Relaxed structures from a DFT study of these cases:
- a regular Si-Si bond with added 2 F near the interface of SiO2 on Si(001) (model 2)
- a regular Si-Si bond near the interface of SiO2 on Si(001) (model 2)

They can include metastable forms and reference structures, such as a clean host or a free molecule. Learned potentials proposed many of the starting structures, and made any amorphous part.

A periodic cell (FH6O84Si167, charge -1), relaxed in r2SCAN:
258
Lattice="12.1738 0 0 0 12.1738 0 0.0833 -0.0539 29.9199" pbc="T T T"
H 12.1 8.181 0.042
Si 9.057 6.954 0.209
Si 7.031 10.761 0.541
Si 4.105 5.248 0.669
O 7.835 7.935 0.653
Si 0.93 0.414 0.816
O 8.597 5.575 0.919
O 3.852 6.8 1.049
H 3.526 1.233 1.091
Si 10.066 3.013 1.088
Si 11.149 7.76 1.086
O 2.04 11.427 1.133
Si 4.909 1.765 1.214
Si 0.027 4.101 1.222
Si 10.904 11.65 1.256
Si 7.308 8.852 1.932
O 2.98 9.107 1.868
Si 6.143 0.063 2.215
Si 8.734 4.587 2.224
Si 1.136 2.334 2.294
Si 4.735 3.759 2.369
Si 3.533 7.658 2.406
Si 2.51 10.57 2.449
Si 9.915 1.156 2.48
Si 12.045 6.077 2.457
Si 10.982 9.66 2.458
Si 6.746 4.265 3.525
Si 5.585 8.019 3.489
Si 7.923 0.675 3.641
Si 9.023 9.191 3.617
Si 4.346 11.508 3.616
Si 2.956 2.995 3.677
Si 1.784 6.686 3.693
Si 10.269 5.457 3.819
Si 0.628 10.221 3.817
Si 11.648 1.812 3.87
Si 6.14 6.137 4.851
Si 3.696 1.175 4.995
Si 7.281 2.477 5.009
Si 2.384 4.841 5.02
Si 9.63 7.349 5.044
Si 4.932 9.725 5.012
Si 8.483 10.998 5.015
Si 0.045 12.102 5.123
Si 10.979 3.655 5.158
Si 1.22 8.438 5.165
Si 4.296 5.5 6.22
Si 1.889 0.566 6.409
Si 5.455 1.908 6.411
Si 9.113 3.027 6.415
Si 7.846 6.697 6.402
Si 11.498 7.886 6.428
Si 3.097 9.111 6.403
Si 6.697 10.369 6.407
Si 10.331 11.537 6.402
Si 0.626 4.273 6.488
Si 6.078 0.032 7.726
Si 3.687 7.274 7.717
Si 9.722 1.186 7.763
Si 1.222 2.378 7.769
Si 4.831 3.796 7.824
Si 8.525 4.864 7.761
Si 12.146 6.095 7.82
Si 7.281 8.536 7.765
Si 10.938 9.726 7.781
Si 2.477 10.93 7.771
F 4.307 5.294 8.904
Si 7.91 0.559 9.11
Si 11.562 1.768 9.121
Si 3.019 2.959 9.14
Si 6.76 4.21 9.145
Si 1.833 6.714 9.119
Si 5.476 7.913 9.129
Si 9.114 9.106 9.124
Si 0.621 10.33 9.116
Si 4.295 11.555 9.122
Si 10.33 5.456 9.155
Si 3.653 1.159 10.511
Si 7.312 2.357 10.483
Si 10.94 3.591 10.475
Si 2.422 4.843 10.462
Si 6.127 6.081 10.483
Si 9.73 7.306 10.498
Si 1.222 8.527 10.505
Si 4.881 9.743 10.489
Si 8.527 10.928 10.492
Si 12.189 12.126 10.515
Si 9.123 2.945 11.834
Si 0.589 4.245 11.807
Si 4.274 5.468 11.82
Si 1.85 0.541 11.895
Si 5.479 1.784 11.867
Si 7.916 6.731 11.868
Si 11.547 7.931 11.86
Si 3.049 9.169 11.864
Si 6.697 10.359 11.851
Si 10.36 11.492 11.877
Si 1.244 2.428 13.147
Si 8.504 4.82 13.102
Si 12.112 6.061 13.146
Si 3.689 7.317 13.147
Si 9.72 1.122 13.227
Si 4.902 3.65 13.184
Si 7.358 8.596 13.235
Si 10.978 9.709 13.332
Si 6.036 12.122 13.268
Si 2.427 10.919 13.359
Si 1.798 6.727 14.385
Si 11.605 1.776 14.467
Si 3.081 3.023 14.504
Si 6.742 4.257 14.535
Si 10.266 5.419 14.485
Si 5.518 7.948 14.517
Si 7.87 0.51 14.608
Si 9.138 9.156 14.721
Si 0.598 10.327 14.778
Si 4.268 11.488 14.754
Si 2.538 4.967 15.695
Si 10.973 3.587 15.786
Si 6.351 6.192 15.823
Si 7.401 2.437 15.862
Si 9.396 7.101 15.889
Si 12.153 0.126 16.033
Si 3.668 1.269 15.968
Si 1.153 8.331 15.986
Si 4.858 9.557 16.121
Si 8.491 10.977 16.168
O 7.86 6.648 16.459
Si 0.61 4.47 16.958
Si 4.217 6.019 17.033
Si 11.484 7.271 17.145
Si 5.565 1.977 17.203
Si 9.354 2.595 17.194
Si 10.102 0.268 17.259
Si 3.208 8.212 17.295
Si 1.8 0.893 17.354
Si 6.747 9.947 17.549
O 12.122 5.836 17.62
O 5.306 3.316 18.096
O 6.031 0.841 18.265
H 2.168 11.943 18.252
Si 1.456 2.982 18.514
O 11.335 8.064 18.553
O 9.143 3.367 18.657
Si 4.257 4.39 18.703
O 3.003 8.525 18.905
Si 6.025 11.597 19.024
O 2.881 3.594 19.054
O 9.901 10.156 19.191
O 8.829 7.839 19.444
Si 7.275 8.385 19.355
Si 10.485 11.65 19.413
O 6.251 7.111 19.499
Si 10.239 8.635 19.566
O 4.53 11.367 19.625
O 0.465 2.897 19.8
O 12.056 11.669 19.874
O 4.866 4.926 20.107
Si 8.904 3.204 20.253
O 7.06 11.689 20.277
O 7.89 1.977 20.512
Si 2.941 8.328 20.51
H 7.047 9.191 20.578
O 9.645 0.064 20.675
Si 5.375 6.356 20.654
O 2.327 0.027 20.812
Si 8.114 0.465 21.038
O 10.308 2.88 20.983
O 8.244 4.5 20.978
O 4.07 7.263 21.006
O 1.442 7.912 20.956
O 10.966 8.657 21.002
Si 3.656 11.272 20.975
Si 11.894 2.734 21.212
O 3.247 9.736 21.228
Si 0.751 12.09 21.186
Si 12.195 7.9 21.733
O 0.16 1.291 21.794
O 11.719 6.359 21.8
O 6.309 5.995 21.939
O 4.559 11.731 22.227
O 0.139 3.837 22.3
Si 7.341 4.79 22.306
O 0.666 10.952 22.305
H 7.928 0.352 22.487
O 6.59 3.415 22.753
Si 12.018 5.275 22.948
O 0.115 8.61 23.199
O 8.251 5.229 23.581
Si 12.225 10.19 23.571
O 1.157 5.788 23.716
Si 4.597 0.016 23.77
O 4.961 1.583 23.76
O 10.716 10.741 23.788
O 10.82 5.293 24.015
Si 6.116 2.644 24.098
O 3.139 11.916 24.418
Si 9.428 4.787 24.61
O 5.71 11.404 24.623
O 9.547 3.171 24.713
O 7.331 1.846 24.83
O 8.206 10.643 24.76
O 6.32 8.884 24.946
O 0.966 10.483 24.883
O 3.243 5.217 25.007
O 5.61 6.358 24.956
Si 9.727 11.093 25.021
O 5.5 3.749 25.091
O 9.669 0.536 25.224
Si 1.659 5.405 25.188
Si 6.728 10.396 25.346
Si 8.838 1.914 25.437
Si 4.748 5.102 25.502
Si 2.389 10.977 25.493
O 0.981 3.978 25.601
Si 6.052 7.607 25.88
O 3.323 9.711 25.877
O 9.205 5.454 26.071
O 1.29 6.624 26.194
O 10.303 10.173 26.217
O 2.922 2.469 26.557
O 7.389 7.252 26.713
O 0.46 1.558 26.806
Si 1.382 2.915 26.767
O 4.863 7.914 26.932
O 2.156 11.757 26.886
O 8.781 2.239 27.015
O 6.677 10.54 26.975
O 4.728 5.168 27.118
H 3.628 2.65 27.188
Si 8.28 6.026 27.272
Si 3.738 9.006 27.286
O 12.022 8.505 27.486
Si 1.097 7.435 27.588
Si 11.126 9.875 27.566
Si 0.903 0.234 27.668
O 7.301 4.818 27.751
O 12.004 11.213 27.833
O 2.429 8.307 27.925
O 5.43 2.923 28.074
O 1.134 3.7 28.139
Si 5.768 4.515 28.155
O 5.516 0.303 28.25
O 4.423 10.066 28.312
Si 5.843 10.876 28.359
O 9.281 0.157 28.483
Si 8.882 1.727 28.531
O 9.151 6.594 28.516
O 0.928 6.283 28.729
O 10.002 9.793 28.753
Si 5.866 1.681 29.04
O 1.267 0.748 29.161
O 7.461 1.836 29.285
Si 1.313 4.789 29.302
O 9.888 2.651 29.392
O 5.493 5.133 29.611
Si 9.391 11.102 29.58
O 2.889 4.718 29.734

A periodic cell (FH6O84Si167, charge -1), relaxed in r2SCAN:
258
Lattice="12.1738 0 0 0 12.1738 0 0.0833 -0.0539 29.9199" pbc="T T T"
H 12.12 8.177 0.044
Si 9.073 6.949 0.205
Si 7.032 10.747 0.539
Si 4.112 5.246 0.668
O 7.854 7.932 0.653
Si 0.935 0.406 0.815
O 8.61 5.571 0.915
O 3.863 6.798 1.048
H 3.53 1.234 1.09
Si 10.073 3.007 1.084
Si 11.168 7.752 1.087
O 2.045 11.417 1.128
Si 4.913 1.764 1.209
Si 0.035 4.093 1.215
Si 10.909 11.644 1.252
Si 7.32 8.838 1.937
O 2.99 9.099 1.874
Si 6.149 0.061 2.203
Si 8.747 4.586 2.222
Si 1.139 2.328 2.294
Si 4.74 3.756 2.369
Si 3.543 7.649 2.409
Si 2.514 10.562 2.446
Si 9.927 1.152 2.478
Si 12.063 6.064 2.457
Si 10.99 9.654 2.455
Si 6.754 4.267 3.52
Si 5.592 7.997 3.497
Si 7.932 0.664 3.627
Si 9.035 9.181 3.618
Si 4.357 11.5 3.602
Si 2.957 2.997 3.676
Si 1.801 6.674 3.701
Si 10.283 5.454 3.816
Si 0.633 10.218 3.815
Si 11.652 1.812 3.876
Si 6.15 6.118 4.878
Si 3.679 1.158 4.975
Si 7.313 2.477 4.988
Si 2.386 4.827 5.043
Si 9.656 7.344 5.045
Si 4.947 9.722 4.999
Si 8.491 10.995 5.006
Si 0.05 12.098 5.122
Si 10.986 3.657 5.163
Si 1.213 8.429 5.16
Si 4.305 5.461 6.263
Si 1.894 0.549 6.417
Si 5.489 1.829 6.351
Si 9.118 3.035 6.423
Si 7.869 6.701 6.397
Si 3.106 9.098 6.366
Si 6.713 10.354 6.398
Si 10.332 11.536 6.395
Si 0.617 4.291 6.505
Si 11.515 7.86 6.452
Si 6.098 0.006 7.734
Si 4.878 3.659 7.715
Si 3.704 7.262 7.655
Si 9.739 1.19 7.759
Si 1.245 2.391 7.758
Si 8.509 4.872 7.767
Si 7.301 8.53 7.762
Si 10.942 9.726 7.769
Si 2.489 10.905 7.777
Si 0.052 6.115 7.88
Si 7.922 0.576 9.111
Si 11.579 1.789 9.119
Si 3.06 3.001 9.111
Si 6.693 4.241 9.124
Si 10.341 5.473 9.137
Si 5.474 7.907 9.095
Si 9.121 9.119 9.119
Si 0.602 10.356 9.11
Si 4.303 11.558 9.124
Si 1.978 6.763 9.233
F 3.458 7.28 10.311
Si 3.668 1.183 10.494
Si 7.279 2.378 10.465
Si 10.922 3.605 10.461
Si 2.41 4.793 10.47
Si 6.091 6.083 10.471
Si 9.71 7.307 10.487
Si 1.145 8.58 10.528
Si 4.875 9.745 10.488
Si 8.528 10.938 10.492
Si 12.189 12.149 10.511
Si 9.104 2.955 11.814
Si 0.573 4.223 11.802
Si 4.257 5.448 11.825
Si 7.897 6.715 11.845
Si 6.693 10.363 11.842
Si 1.855 0.563 11.884
Si 5.479 1.78 11.875
Si 11.499 7.949 11.87
Si 3.015 9.198 11.878
Si 10.36 11.502 11.873
Si 8.496 4.82 13.097
Si 12.119 6.072 13.126
Si 9.706 1.132 13.214
Si 1.239 2.43 13.154
Si 4.91 3.645 13.189
Si 3.679 7.329 13.152
Si 7.34 8.588 13.219
Si 10.959 9.724 13.342
Si 6.032 12.116 13.269
Si 2.431 10.949 13.367
Si 1.795 6.733 14.389
Si 11.592 1.78 14.463
Si 3.082 3.027 14.507
Si 6.742 4.257 14.54
Si 10.27 5.423 14.467
Si 5.507 7.95 14.52
Si 7.864 0.516 14.607
Si 9.118 9.161 14.716
Si 0.592 10.342 14.774
Si 4.264 11.506 14.765
Si 2.531 4.969 15.695
Si 10.965 3.593 15.781
Si 6.35 6.196 15.822
Si 7.398 2.441 15.867
Si 9.396 7.105 15.878
Si 12.139 0.13 16.031
Si 3.665 1.282 15.979
Si 1.146 8.342 15.981
Si 4.853 9.565 16.122
Si 8.477 10.98 16.168
O 7.864 6.646 16.453
Si 0.602 4.473 16.955
Si 4.212 6.023 17.031
Si 11.479 7.279 17.139
Si 5.562 1.988 17.213
Si 9.35 2.597 17.194
Si 10.093 0.27 17.262
Si 3.203 8.216 17.291
Si 1.788 0.898 17.352
O 12.118 5.844 17.613
Si 6.738 9.954 17.553
O 5.311 3.327 18.109
O 6.028 0.849 18.269
H 2.149 11.947 18.251
Si 1.447 2.986 18.512
O 11.324 8.066 18.55
O 9.141 3.37 18.658
Si 4.251 4.396 18.705
O 3 8.526 18.903
O 2.875 3.595 19.047
Si 6.018 11.603 19.026
O 9.891 10.157 19.195
O 8.821 7.839 19.447
Si 7.267 8.388 19.357
Si 10.476 11.651 19.415
O 6.244 7.112 19.502
Si 10.23 8.635 19.566
O 4.522 11.376 19.625
O 0.462 2.899 19.803
O 12.047 11.667 19.876
O 4.849 4.934 20.113
Si 8.899 3.208 20.252
O 7.051 11.694 20.282
O 7.885 1.981 20.513
Si 2.936 8.333 20.508
H 7.039 9.193 20.58
O 9.638 0.066 20.679
Si 5.367 6.361 20.658
O 2.32 0.034 20.813
Si 8.108 0.469 21.04
O 10.303 2.886 20.986
O 8.239 4.503 20.976
O 4.068 7.273 21.013
O 1.438 7.913 20.952
O 10.961 8.655 21.001
Si 3.648 11.277 20.974
Si 11.888 2.735 21.213
O 3.236 9.742 21.225
Si 0.744 12.092 21.186
Si 12.192 7.899 21.729
O 0.15 1.291 21.796
O 11.719 6.357 21.798
O 6.303 5.996 21.942
O 4.552 11.733 22.227
O 0.138 3.834 22.303
Si 7.337 4.791 22.305
O 0.664 10.953 22.305
H 7.92 0.36 22.49
O 6.589 3.415 22.753
Si 12.018 5.274 22.946
O 0.113 8.608 23.196
O 8.249 5.229 23.579
Si 12.224 10.187 23.569
O 1.158 5.786 23.713
Si 4.594 0.014 23.769
O 4.961 1.581 23.762
O 10.714 10.738 23.787
O 10.821 5.293 24.014
Si 6.116 2.642 24.098
O 3.138 11.914 24.421
Si 9.427 4.786 24.607
O 5.708 11.4 24.62
O 9.547 3.17 24.712
O 7.332 1.845 24.831
O 8.205 10.641 24.76
O 6.321 8.881 24.944
O 0.965 10.478 24.882
O 3.244 5.215 25.008
O 5.612 6.355 24.957
Si 9.727 11.09 25.02
O 5.5 3.746 25.093
O 9.67 0.534 25.222
Si 1.66 5.402 25.184
Si 6.727 10.393 25.343
Si 8.839 1.911 25.435
Si 4.749 5.099 25.502
Si 2.389 10.972 25.493
O 0.983 3.975 25.598
Si 6.054 7.605 25.88
O 3.322 9.706 25.875
O 9.207 5.453 26.069
O 1.291 6.621 26.191
O 10.302 10.171 26.217
O 2.925 2.456 26.544
O 7.392 7.251 26.714
O 0.463 1.553 26.805
Si 1.389 2.908 26.759
O 4.865 7.911 26.932
O 2.155 11.748 26.887
O 8.784 2.234 27.013
O 6.676 10.536 26.972
O 4.729 5.165 27.118
H 3.635 2.651 27.166
Si 8.284 6.025 27.271
Si 3.738 9.001 27.284
O 12.024 8.502 27.484
Si 1.098 7.43 27.585
Si 11.127 9.871 27.564
Si 0.904 0.229 27.668
O 7.305 4.817 27.75
O 12.003 11.21 27.834
O 2.43 8.3 27.924
O 5.436 2.918 28.068
O 1.155 3.692 28.134
Si 5.773 4.511 28.152
O 5.518 0.298 28.252
O 4.422 10.062 28.311
Si 5.843 10.87 28.356
O 9.279 0.147 28.48
Si 8.885 1.719 28.528
O 9.16 6.591 28.513
O 0.929 6.275 28.724
O 10.005 9.784 28.753
Si 5.87 1.678 29.036
O 1.27 0.743 29.16
O 7.465 1.831 29.285
Si 1.32 4.783 29.296
O 9.893 2.64 29.389
O 5.499 5.126 29.61
Si 9.392 11.093 29.579
O 2.895 4.718 29.736

A periodic cell (FH6O84Si167, charge -1), relaxed in r2SCAN:
258
Lattice="12.1738 0 0 0 12.1738 0 0.0833 -0.0539 29.9199" pbc="T T T"
H 12.099 8.176 0.043
Si 9.055 6.948 0.205
Si 7.029 10.75 0.54
Si 4.101 5.239 0.665
O 7.833 7.927 0.656
Si 0.928 0.41 0.817
O 8.594 5.565 0.908
O 3.853 6.791 1.047
H 3.521 1.228 1.1
Si 10.055 3.01 1.088
Si 11.147 7.754 1.086
O 2.038 11.419 1.126
Si 4.905 1.757 1.216
Si 0.017 4.097 1.218
Si 10.907 11.641 1.255
Si 7.306 8.841 1.937
O 2.972 9.091 1.857
Si 6.14 0.051 2.21
Si 8.723 4.591 2.225
Si 1.125 2.334 2.298
Si 4.73 3.753 2.369
Si 3.529 7.646 2.403
Si 2.504 10.554 2.437
Si 9.918 1.149 2.472
Si 12.038 6.069 2.457
Si 10.981 9.652 2.461
Si 6.733 4.272 3.53
Si 5.578 8.002 3.495
Si 7.929 0.663 3.626
Si 9.02 9.184 3.619
Si 4.339 11.484 3.601
Si 2.947 3.002 3.678
Si 1.78 6.677 3.691
Si 10.257 5.459 3.817
Si 0.63 10.216 3.817
Si 11.636 1.815 3.876
Si 6.13 6.135 4.885
Si 3.664 1.147 4.96
Si 7.313 2.475 4.982
Si 2.369 4.843 5.038
Si 9.619 7.345 5.049
Si 4.931 9.711 5.013
Si 8.485 10.996 5.011
Si 0.044 12.099 5.116
Si 10.948 3.656 5.16
Si 1.214 8.426 5.165
Si 5.48 1.816 6.312
Si 4.278 5.488 6.269
Si 1.881 0.561 6.412
Si 9.09 3.053 6.445
Si 7.851 6.677 6.42
Si 11.491 7.881 6.429
Si 3.097 9.085 6.404
Si 6.699 10.366 6.401
Si 10.333 11.537 6.395
Si 0.599 4.267 6.48
Si 4.862 3.654 7.629
Si 6.088 0.018 7.739
Si 9.73 1.189 7.75
Si 3.682 7.264 7.747
Si 1.228 2.394 7.767
Si 8.41 4.844 7.827
Si 12.127 6.084 7.82
Si 7.28 8.532 7.755
Si 10.933 9.725 7.778
Si 2.478 10.918 7.769
Si 7.937 0.55 9.106
Si 11.569 1.773 9.112
Si 3.057 3.042 9.084
Si 10.29 5.445 9.139
Si 1.822 6.716 9.118
Si 5.469 7.947 9.129
Si 9.11 9.101 9.125
Si 0.617 10.334 9.113
Si 4.279 11.578 9.123
Si 6.54 4.197 9.233
F 5.061 3.699 10.313
Si 3.662 1.205 10.49
Si 7.359 2.338 10.48
Si 10.953 3.602 10.462
Si 2.444 4.887 10.454
Si 6.131 6.176 10.494
Si 9.743 7.305 10.489
Si 1.233 8.541 10.505
Si 4.868 9.772 10.492
Si 8.53 10.921 10.492
Si 12.19 12.135 10.51
Si 9.152 2.946 11.829
Si 0.608 4.26 11.782
Si 4.288 5.516 11.825
Si 1.859 0.562 11.871
Si 5.507 1.774 11.874
Si 7.936 6.753 11.869
Si 11.555 7.939 11.852
Si 3.047 9.192 11.873
Si 6.698 10.363 11.854
Si 10.363 11.498 11.873
Si 1.258 2.445 13.134
Si 8.499 4.819 13.091
Si 12.123 6.071 13.134
Si 9.728 1.126 13.229
Si 4.912 3.66 13.184
Si 3.679 7.346 13.158
Si 7.36 8.605 13.24
Si 10.984 9.718 13.326
Si 6.032 12.117 13.279
Si 2.43 10.948 13.354
Si 1.794 6.746 14.393
Si 11.617 1.79 14.457
Si 3.092 3.038 14.503
Si 6.743 4.266 14.54
Si 10.267 5.428 14.466
Si 5.516 7.962 14.522
Si 7.874 0.512 14.607
Si 9.144 9.168 14.72
Si 0.602 10.342 14.773
Si 4.27 11.491 14.761
Si 2.54 4.98 15.691
Si 10.975 3.599 15.774
Si 6.358 6.203 15.823
Si 7.406 2.441 15.862
Si 9.404 7.111 15.881
Si 12.163 0.141 16.026
Si 3.672 1.28 15.965
Si 1.149 8.347 15.993
Si 4.858 9.566 16.131
Si 8.502 10.988 16.171
O 7.869 6.661 16.454
Si 0.612 4.479 16.949
Si 4.22 6.028 17.031
Si 11.483 7.278 17.149
Si 5.567 1.985 17.204
Si 9.36 2.604 17.188
Si 10.113 0.281 17.257
Si 3.209 8.218 17.298
Si 1.807 0.9 17.352
O 12.123 5.843 17.615
Si 6.753 9.959 17.55
O 5.309 3.327 18.093
O 6.021 0.851 18.273
H 2.172 11.95 18.253
Si 1.457 2.989 18.505
O 11.327 8.051 18.567
O 9.152 3.378 18.652
Si 4.258 4.398 18.699
O 3 8.526 18.909
O 2.881 3.602 19.047
Si 6.027 11.604 19.026
O 9.914 10.163 19.18
Si 7.268 8.397 19.361
Si 10.495 11.658 19.409
O 6.25 7.117 19.501
O 8.823 7.856 19.465
Si 10.237 8.644 19.574
O 4.536 11.361 19.631
O 0.465 2.907 19.791
O 12.065 11.674 19.876
O 4.865 4.931 20.105
Si 8.909 3.211 20.246
O 7.064 11.698 20.278
O 7.897 1.982 20.503
Si 2.939 8.329 20.514
H 7.025 9.202 20.582
O 9.652 0.067 20.671
Si 5.374 6.359 20.654
O 2.335 0.032 20.817
Si 8.123 0.472 21.033
O 10.311 2.887 20.981
O 8.246 4.504 20.975
O 4.07 7.266 21.011
O 1.441 7.909 20.961
O 10.969 8.676 21.008
Si 3.659 11.269 20.979
Si 11.898 2.743 21.205
O 3.24 9.737 21.232
Si 0.758 12.099 21.188
Si 12.194 7.909 21.736
O 0.168 1.303 21.79
O 11.707 6.371 21.806
O 6.308 5.995 21.939
O 4.562 11.722 22.234
O 0.143 3.849 22.291
Si 7.341 4.789 22.302
O 0.667 10.966 22.312
H 7.938 0.364 22.483
O 6.59 3.413 22.745
Si 12.014 5.282 22.945
O 0.12 8.619 23.202
O 8.248 5.223 23.58
Si 12.226 10.198 23.574
O 1.152 5.794 23.715
Si 4.597 0.014 23.773
O 4.959 1.582 23.756
O 10.713 10.744 23.788
O 10.818 5.288 24.015
Si 6.115 2.643 24.091
O 3.139 11.917 24.424
Si 9.425 4.783 24.61
O 5.709 11.408 24.632
O 9.546 3.168 24.719
O 7.329 1.845 24.826
O 8.204 10.636 24.763
O 6.312 8.884 24.946
O 0.962 10.491 24.889
O 3.238 5.21 25.003
O 5.602 6.357 24.953
Si 9.724 11.091 25.021
O 5.501 3.749 25.084
O 9.664 0.532 25.228
Si 1.655 5.403 25.185
Si 6.725 10.393 25.348
Si 8.833 1.91 25.438
Si 4.743 5.097 25.497
Si 2.388 10.979 25.498
O 0.974 3.977 25.598
Si 6.045 7.605 25.878
O 3.317 9.71 25.881
O 9.202 5.452 26.07
O 1.292 6.62 26.195
O 10.302 10.171 26.217
O 2.918 2.474 26.547
O 7.383 7.248 26.709
O 0.456 1.555 26.805
Si 1.377 2.913 26.762
O 4.857 7.909 26.932
O 2.157 11.758 26.892
O 8.769 2.232 27.016
O 6.676 10.535 26.978
O 4.724 5.161 27.113
H 3.621 2.637 27.186
Si 8.275 6.024 27.269
Si 3.733 9.001 27.287
O 12.02 8.502 27.485
Si 1.095 7.431 27.588
Si 11.125 9.872 27.565
Si 0.9 0.233 27.67
O 7.297 4.815 27.749
O 12.004 11.21 27.835
O 2.426 8.302 27.929
O 5.428 2.914 28.072
O 1.13 3.696 28.136
Si 5.765 4.507 28.149
O 5.509 0.295 28.254
O 4.42 10.059 28.315
Si 5.84 10.868 28.36
O 9.28 0.152 28.487
Si 8.875 1.721 28.532
O 9.147 6.593 28.512
O 0.922 6.278 28.729
O 10.001 9.787 28.752
Si 5.86 1.674 29.041
O 1.262 0.75 29.163
O 7.455 1.825 29.29
Si 1.306 4.784 29.299
O 9.877 2.651 29.391
O 5.488 5.122 29.607
Si 9.391 11.095 29.581
O 2.882 4.71 29.736
